Relaxed structures: Pt on Ga2AsSb(001)

The contact is strained to fit the semiconductor's face, in one or more orientations, and the learned potential PET-MAD chose the terminations. DFT then relaxed each cell, with the semiconductor's middle held.

A periodic cell with two interfaces (As15Ga37Pt61Sb16), relaxed in r2SCAN:
129
Lattice="8.3514 0 0 0 8.3514 0 -1.685 0.5609 36.9952" pbc="T T T"
Ga 2.088 2.088 0
Ga 6.264 2.088 0
Ga 2.088 6.264 0
Ga 6.264 6.264 0
Sb 0 2.088 1.579
Sb 4.176 2.088 1.579
Sb 0 6.264 1.579
Sb 4.176 6.264 1.579
Ga 0 4.176 3.158
Ga 4.176 4.176 3.158
Ga 0 8.351 3.158
Ga 4.176 8.351 3.158
As 2.088 4.176 4.531
As 6.264 4.176 4.531
As 2.088 8.351 4.531
As 6.264 8.351 4.531
Ga 2.28 2.06 5.811
Ga 6.209 6.279 5.936
Ga 6.289 2.069 5.953
Ga 2.054 6.321 5.99
Sb 0.196 1.838 7.384
Sb 4.149 1.785 7.644
Sb -0.067 6.342 7.55
Sb 4.174 6.627 7.623
Ga 3.375 4.229 8.427
Ga 0.391 4.109 8.887
Pt -0.186 8.32 9.256
Sb 6.686 2.44 9.645
Pt 4.153 6.721 10.318
Ga 3.754 0.812 10.388
Pt 2.125 4.577 10.618
Ga 1.542 7.026 10.567
As 4.608 4.045 10.857
As 6.78 7.024 10.882
Pt 7.445 1.155 11.759
As 0.778 3.034 12.056
Pt 3.273 2.424 12.207
Pt 0.072 5.556 12.341
Pt 5.636 5.331 12.641
Pt 3.029 7.973 12.587
Ga 3.037 5.427 12.988
Ga 5.814 2.66 13.05
Ga 0.514 7.985 13.11
Ga 5.675 8.011 13.071
Pt 1.501 3.8 14.232
Pt 7.288 1.134 14.549
Pt 4.435 1.17 14.637
Pt 1.733 1.135 14.686
Pt 4.285 3.92 14.689
Pt 7.173 3.935 14.713
Pt 7.208 6.664 14.652
Pt 1.654 6.565 14.793
Pt 4.406 6.703 14.849
Pt 0.254 2.503 16.616
Pt 3.013 2.543 16.688
Pt 5.817 2.497 16.698
Pt 0.265 5.244 16.685
Pt 5.806 5.277 16.723
Pt 0.261 8.087 16.687
Pt 3.053 8.102 16.741
Pt 5.874 8.127 16.699
Pt 3.001 5.244 16.778
Pt 7.208 3.886 18.637
Pt 7.231 6.711 18.647
Pt 1.66 1.124 18.654
Pt 4.447 1.108 18.726
Pt 7.225 1.126 18.729
Pt 1.619 3.882 18.688
Pt 4.42 3.871 18.703
Pt 1.655 6.695 18.71
Pt 4.447 6.707 18.673
Pt 0.246 5.291 20.61
Pt 3.049 5.302 20.629
Pt 5.829 5.314 20.581
Pt 0.242 2.48 20.691
Pt 2.994 2.454 20.689
Pt 5.823 2.484 20.698
Pt 0.303 8.13 20.685
Pt 3.069 8.107 20.717
Pt 5.84 8.102 20.715
Pt 4.416 3.905 22.549
Pt 1.597 3.907 22.627
Pt 7.154 3.921 22.647
Pt 1.693 6.715 22.625
Pt 7.24 6.718 22.581
Pt 4.508 6.695 22.719
Pt 1.644 1.079 22.944
Pt 4.436 1.076 22.862
Pt 7.209 1.092 22.877
Ga 3.081 2.675 24.297
Ga 0.155 2.65 24.401
Ga 0.186 7.931 24.548
Pt 0.208 5.364 24.594
Ga 3.191 7.826 24.588
Pt 3.117 5.276 24.665
Sb 5.816 5.389 24.672
Pt 5.705 2.747 24.857
Ga 5.869 8.584 24.858
Pt 1.774 1.031 25.936
Pt 1.565 3.773 26.328
Pt 7.069 6.975 26.481
Pt 1.637 6.603 26.567
Pt 4.446 8.215 26.893
Sb 3.961 2.534 26.963
Sb -0.996 2.825 27.021
Ga 6.8 5.201 28.217
Ga 2.208 8.33 28.244
Ga 6.742 8.721 28.201
Ga 2.39 5.08 28.351
As 4.547 0.455 29.618
As 4.6 4.811 29.58
As 0.361 0.52 29.779
As 0.381 4.797 29.812
Ga 4.567 2.685 30.977
Ga 0.405 2.668 31.099
Ga 4.578 6.781 31.073
Ga 0.407 6.834 31.162
Sb 2.491 2.649 32.669
Sb 6.666 2.649 32.669
Sb 2.491 6.824 32.669
Sb 6.666 6.824 32.669
Ga 2.491 0.561 34.248
Ga 6.666 0.561 34.248
Ga 2.491 4.737 34.248
Ga 6.666 4.737 34.248
As 0.403 0.561 35.621
As 4.579 0.561 35.621
As 0.403 4.737 35.621
As 4.579 4.737 35.621

A periodic cell with two interfaces (As15Ga37Pt71Sb16), relaxed in r2SCAN:
139
Lattice="8.3514 0 0 0 8.3514 0 -3.3162 0.3373 39.1356" pbc="T T T"
Ga 2.088 2.088 0
Ga 6.264 2.088 0
Ga 2.088 6.264 0
Ga 6.264 6.264 0
Sb 0 2.088 1.579
Sb 4.176 2.088 1.579
Sb 0 6.264 1.579
Sb 4.176 6.264 1.579
Ga 0 4.176 3.158
Ga 4.176 4.176 3.158
Ga 0 8.351 3.158
Ga 4.176 8.351 3.158
As 2.088 4.176 4.531
As 6.264 4.176 4.531
As 2.088 8.351 4.531
As 6.264 8.351 4.531
Ga 6.284 2.146 5.84
Ga 2.124 2.028 5.885
Ga 6.199 6.23 6.005
Ga 1.936 6.254 5.969
Sb 0.033 2.288 7.405
Sb 4.249 2.264 7.44
Sb 4.013 6.205 7.56
Sb -0.132 6.388 7.755
Ga 4.989 0.391 9.043
Ga 1.36 3.983 8.955
Ga -0.529 0.365 9.055
Pt 3.815 4.151 9.162
Pt 3.771 6.897 10.124
Pt -0.217 5.3 10.271
Ga 5.663 5.207 10.507
Ga 1.409 7.209 10.493
Pt 6.409 7.598 10.804
Pt 0.267 0.902 11.386
Pt 4.39 1.053 11.367
Pt 2.28 4.665 11.367
As 2.309 2.225 11.574
As 7.297 3.105 11.609
Pt 4.771 3.575 12.107
Ga 3.942 7.333 12.647
Pt 1.374 6.913 12.979
Pt 5.962 5.88 13.103
Pt 0.223 4.368 13.216
As -0.903 7.84 13.161
Pt 6.348 1.672 13.475
Pt 2.436 0.953 13.624
Ga 2.982 4.872 13.734
Pt 4.825 3.736 14.897
Ga 4.38 1.229 15.109
Pt 3.69 6.908 15.115
Pt 2 3.096 15.177
Pt 0.517 0.145 15.302
Ga -0.485 2.534 15.338
Pt 6.209 7.754 15.269
Pt -1.255 4.964 15.365
Pt 1.248 5.778 15.416
Pt 3.73 2.495 17.197
Pt 5.385 5.883 17.248
Pt 6.188 3.353 17.346
Pt -1.266 0.903 17.355
Pt 1.26 1.66 17.404
Pt 0.389 4.161 17.407
Pt 2.952 4.984 17.354
Pt -0.444 6.734 17.427
Pt 2.109 7.524 17.354
Pt 4.586 8.38 17.394
Pt 5.413 1.705 19.445
Pt 2.065 3.342 19.436
Pt 4.566 4.206 19.438
Pt 2.951 0.838 19.46
Pt -0.464 2.552 19.493
Pt -1.288 5.087 19.484
Pt 1.26 5.88 19.491
Pt 3.775 6.696 19.471
Pt 0.425 8.393 19.502
Pt 6.251 7.575 19.571
Pt 3.768 2.492 21.533
Pt 6.251 3.384 21.544
Pt 1.24 1.729 21.561
Pt 0.385 4.22 21.573
Pt 2.935 5.03 21.558
Pt 5.424 5.905 21.647
Pt -0.415 6.777 21.617
Pt 2.166 7.591 21.59
Pt -1.275 0.924 21.657
Pt 4.653 8.406 21.753
Pt 2.045 3.379 23.602
Pt 4.679 3.944 23.624
Pt 1.27 5.954 23.592
Pt 0.431 8.5 23.627
Pt -1.222 5.013 23.692
Pt 3.048 0.973 23.758
Pt 3.832 6.652 23.788
Pt -1.345 2.284 24.007
Pt 6.305 7.762 23.984
Ga 0.564 4.365 25.376
Ga 5.495 5.537 25.459
Pt 1.06 1.795 25.643
Ga 4.332 8.303 25.623
Pt 4.724 2.356 25.755
Pt 1.952 7.474 25.798
Pt 3.093 4.799 25.859
Ga -1.323 0.798 26.034
Pt -0.697 6.551 26.235
Pt -1.267 3.412 26.662
Sb 2.719 2.599 27.502
Pt 0.454 0.308 27.881
Pt 5.504 8.08 27.861
Pt 0.964 4.682 28.021
Pt 5.26 5.185 27.976
Sb 2.951 6.45 28.032
Pt 5.136 2.399 28.673
Sb -0.892 6.501 28.88
Sb -0.603 2.452 28.983
Pt 2.999 0.467 29.197
Ga 5.247 0.587 30.348
Ga 5.012 4.255 30.293
Ga 0.811 0.299 30.401
Ga 0.854 4.435 30.477
As 3.04 0.319 31.834
As -1.275 4.509 31.845
As 2.969 4.47 31.8
As -1.186 0.318 31.911
Ga -1.224 2.449 33.243
Ga 2.946 2.417 33.21
Ga -1.233 6.556 33.246
Ga 2.949 6.56 33.197
Sb 0.859 2.425 34.809
Sb 5.035 2.425 34.809
Sb 0.859 6.601 34.809
Sb 5.035 6.601 34.809
Ga 0.859 0.337 36.388
Ga 5.035 0.337 36.388
Ga 0.859 4.513 36.388
Ga 5.035 4.513 36.388
As -1.228 0.337 37.762
As 2.947 0.337 37.762
As -1.228 4.513 37.762
As 2.947 4.513 37.762

A periodic cell with two interfaces (As16Ga36Pt66Sb16), relaxed in r2SCAN:
134
Lattice="8.3514 0 0 0 8.3514 0 -0.4708 2.2286 38.4193" pbc="T T T"
Ga 2.088 2.088 0
Ga 6.264 2.088 0
Ga 2.088 6.264 0
Ga 6.264 6.264 0
Sb 0 2.088 1.579
Sb 4.176 2.088 1.579
Sb 0 6.264 1.579
Sb 4.176 6.264 1.579
Ga 0 4.176 3.158
Ga 4.176 4.176 3.158
Ga 0 8.351 3.158
Ga 4.176 8.351 3.158
As 2.088 4.176 4.531
As 6.264 4.176 4.531
As 2.088 8.351 4.531
As 6.264 8.351 4.531
Ga 2.049 2.09 5.896
Ga 6.328 6.244 5.891
Ga 2.215 6.29 5.923
Ga 6.134 2.09 5.973
Sb -0.046 2.453 7.467
Sb 0.086 6.389 7.494
Sb 4.01 1.93 7.577
Sb 4.303 5.895 7.571
Ga 8.109 8.701 8.933
Pt 6.175 7.116 9.04
Ga 0.206 4.478 9.34
Ga 3.973 8.195 9.291
Ga 3.868 3.908 9.379
Pt 0.114 2.204 10.702
Pt 5.812 3.231 10.774
As 2.187 6.951 10.838
Pt 2.102 4.473 10.994
Pt 8.034 7.722 11.16
As 4.582 1.291 11.278
Ga 5.758 6.476 11.32
Pt 7.69 4.879 11.671
As 2.259 1.949 11.978
Pt 3.788 6.151 12.727
Pt 1.722 8.15 12.945
Ga 7.576 1.971 12.973
Pt 5.716 8.424 13
Ga 5.547 4.263 13.1
As 1.742 4.48 13.485
Ga 7.774 6.65 13.482
Pt 1.731 2.188 14.471
Pt 7.818 4.267 14.563
Pt 5.811 2.289 14.748
Pt 3.744 4.151 14.848
Pt 5.647 6.359 14.825
Pt 3.701 8.427 14.8
Pt 7.932 8.703 14.846
Pt 1.485 6.375 14.966
Pt 7.719 6.469 16.647
Pt 1.654 8.55 16.63
Pt 5.772 8.541 16.627
Pt 3.739 2.134 16.658
Pt 7.97 2.338 16.652
Pt 1.626 4.214 16.661
Pt 5.808 4.313 16.652
Pt 3.626 6.347 16.696
Pt 5.869 2.268 18.434
Pt 3.701 4.274 18.429
Pt 7.873 4.383 18.443
Pt 1.5 6.363 18.412
Pt 5.74 6.421 18.445
Pt 3.702 8.436 18.437
Pt 7.892 8.551 18.416
Pt 1.64 2.207 18.48
Pt 3.773 2.188 20.161
Pt 7.908 2.296 20.208
Pt 1.594 4.294 20.223
Pt 5.773 4.353 20.212
Pt 3.631 6.365 20.183
Pt 7.815 6.442 20.214
Pt 1.638 8.413 20.174
Pt 5.794 8.546 20.183
Pt 1.709 2.115 21.911
Pt 3.678 4.26 21.945
Pt 5.694 6.494 21.947
Pt 7.914 8.547 21.895
Pt 5.833 2.296 22.001
Pt 1.554 6.331 22.012
Pt 3.718 8.46 21.994
Pt 7.844 4.36 22.066
Pt 7.758 6.623 23.749
Pt 8.016 2.096 23.77
Pt 1.735 4.103 23.788
Pt 5.609 4.477 23.786
Pt 3.736 2.166 23.917
Pt 3.634 6.394 23.895
Pt 1.634 8.402 23.918
Pt 5.827 8.617 23.898
Pt 7.843 4.366 25.209
Ga 5.949 2.46 25.296
Ga 1.443 6.169 25.283
Ga 3.747 8.444 25.376
Ga 7.893 8.511 25.518
Pt 3.674 4.29 25.762
Pt 1.49 2.062 25.9
Pt 5.901 6.565 25.873
Pt 4.258 2 27.152
Pt 3.131 6.597 27.153
Pt 7.605 2.858 27.419
Pt -0.207 5.807 27.434
Sb 5.563 4.555 27.736
Sb 1.811 4.082 27.769
Sb 5.342 8.143 27.977
Sb 2.074 8.822 27.967
Pt 7.881 8.506 28.108
Ga 3.591 2.451 29.623
Ga 3.82 6.19 29.627
Ga 7.734 2.037 29.747
Ga -0.324 6.619 29.756
As 5.674 2.237 31.142
As 1.534 2.261 31.124
As 1.737 6.403 31.146
As 5.877 6.371 31.128
Ga 1.618 4.326 32.516
Ga 5.794 4.308 32.518
Ga 1.631 8.517 32.5
Ga 5.778 8.473 32.498
Sb 3.705 4.317 34.093
Sb 7.881 4.317 34.093
Sb 3.705 8.492 34.093
Sb 7.881 8.492 34.093
Ga 3.705 2.229 35.672
Ga 7.881 2.229 35.672
Ga 3.705 6.404 35.672
Ga 7.881 6.404 35.672
As 1.617 2.229 37.045
As 5.793 2.229 37.045
As 1.617 6.404 37.045
As 5.793 6.404 37.045

A periodic cell with two interfaces (As16Ga37Pt60Sb19), relaxed in r2SCAN:
132
Lattice="8.3514 0 0 0 8.3514 0 -1.3452 1.0284 39.3041" pbc="T T T"
Ga 2.088 2.088 0
Ga 6.264 2.088 0
Ga 2.088 6.264 0
Ga 6.264 6.264 0
Sb 0 2.088 1.579
Sb 4.176 2.088 1.579
Sb 0 6.264 1.579
Sb 4.176 6.264 1.579
Ga 0 4.176 3.158
Ga 4.176 4.176 3.158
Ga 0 8.351 3.158
Ga 4.176 8.351 3.158
As 2.088 4.176 4.531
As 6.264 4.176 4.531
As 2.088 8.351 4.531
As 6.264 8.351 4.531
Ga 2.097 2.08 5.904
Ga 6.249 2.08 5.903
Ga 2.107 6.268 5.923
Ga 6.243 6.27 5.921
Sb -0.004 2.085 7.447
Sb 4.173 2.028 7.509
Sb -0.002 6.274 7.464
Sb 4.176 6.265 7.558
Ga -0.014 4.171 9.001
Ga -0.013 8.363 9.034
Ga 4.183 4.115 9.07
Ga 4.176 8.345 9.203
As 6.302 4.131 10.425
As 2.041 4.154 10.404
As 1.979 8.404 10.526
As 6.36 8.375 10.54
Ga 1.756 6.252 11.828
Ga 6.592 6.223 11.856
Ga 1.621 2.212 11.982
Ga 6.719 2.156 11.986
Sb 4.117 4.459 13.135
Pt 0.016 5.059 13.088
Sb 4.098 8.556 13.172
Pt -0.005 2.303 13.85
Pt 5.532 2.299 14.178
Pt 2.758 2.358 14.201
Pt 2.688 6.511 14.171
Pt 5.629 6.528 14.169
Ga 0.087 7.12 14.275
Pt 1.434 4.425 15.537
Sb 7.034 4.364 15.538
Pt 6.969 8.673 15.467
Pt 1.456 8.694 15.565
Pt 4.239 4.449 15.779
Pt 4.201 8.625 15.796
Pt 0.025 2.353 16.787
Pt 0.037 6.563 16.813
Pt 5.575 2.324 17.033
Pt 2.801 6.545 17.018
Pt 5.586 6.603 16.989
Pt 2.812 2.382 17.058
Pt 6.972 4.496 18.185
Pt 6.98 8.63 18.242
Pt 1.41 4.472 18.269
Pt 1.408 8.641 18.309
Pt 4.186 4.502 18.47
Pt 4.14 8.645 18.5
Pt 0.009 2.388 19.529
Pt 0.013 6.559 19.592
Pt 5.572 2.397 19.718
Pt 5.581 6.577 19.714
Pt 2.802 2.413 19.793
Pt 2.801 6.551 19.778
Pt 6.99 4.489 20.916
Pt 6.98 8.657 20.939
Pt 1.405 4.489 20.976
Pt 1.421 8.644 20.99
Pt 4.188 4.503 21.189
Pt 4.196 8.66 21.18
Pt 0.031 2.39 22.24
Pt 0.041 6.577 22.333
Pt 5.595 2.44 22.393
Pt 5.611 6.559 22.439
Pt 2.819 2.42 22.513
Pt 2.83 6.578 22.526
Pt 7.018 4.501 23.615
Pt 6.994 8.649 23.636
Pt 1.45 4.489 23.694
Pt 1.425 8.653 23.662
Pt 4.18 8.679 23.872
Pt 4.215 4.584 23.951
Pt -0.044 2.413 24.964
Pt 5.608 2.307 25.087
Pt 0.105 6.433 25.153
Pt 5.767 6.688 25.236
Pt 2.781 2.624 25.313
Pt 2.99 6.716 25.412
Ga 6.836 4.373 26.054
Ga 1.726 4.738 26.224
Pt 1.147 8.683 26.301
Ga 6.908 8.743 26.263
Ga 3.751 8.993 26.455
Pt 4.735 3.322 27.409
Sb 4.631 5.906 27.447
Pt 0.917 2.71 27.485
Pt -0.083 5.172 27.957
Pt 5.37 0.894 28.282
Sb 0.946 7.513 28.55
Sb 6.988 2.994 28.92
Pt 6.704 7.111 29.001
Sb 2.808 3.177 29.207
Pt 3.454 7.437 29.206
Ga 7.083 5.285 30.589
Ga 2.87 5.468 30.588
Ga 6.825 8.991 30.619
Ga 2.854 0.95 30.698
As 0.654 1.028 31.95
As 0.782 5.245 32.007
As 4.964 5.225 31.989
As 4.891 1.043 32.136
Ga 0.734 3.118 33.358
Ga 4.93 3.169 33.413
Ga 0.728 7.323 33.389
Ga 4.928 7.269 33.421
Sb 2.83 3.116 34.978
Sb 7.006 3.116 34.978
Sb 2.83 7.292 34.978
Sb 7.006 7.292 34.978
Ga 2.83 1.028 36.557
Ga 7.006 1.028 36.557
Ga 2.83 5.204 36.557
Ga 7.006 5.204 36.557
As 0.743 1.028 37.93
As 4.918 1.028 37.93
As 0.743 5.204 37.93
As 4.918 5.204 37.93
